Relaxed crystal structures

NaGaO2 (Pbca), relaxed in r2SCAN:
{"group": "Pbca", "cell": {"a": 5.292, "b": 10.571, "c": 14.807}, "sites": [["Na", "8c", 0.185, 0.2266, 0.1898], ["Na", "8c", 0.2217, 0.0151, 0.0628], ["Ga", "8c", 0.1929, 0.2224, 0.4379], ["Ga", "8c", 0.197, 0.5246, 0.8128], ["O", "8c", 0.1357, 0.5205, 0.2087], ["O", "8c", 0.1532, 0.7291, 0.044], ["O", "8c", 0.2088, 0.5559, 0.4179], ["O", "8c", 0.2258, 0.6964, 0.8317]]}
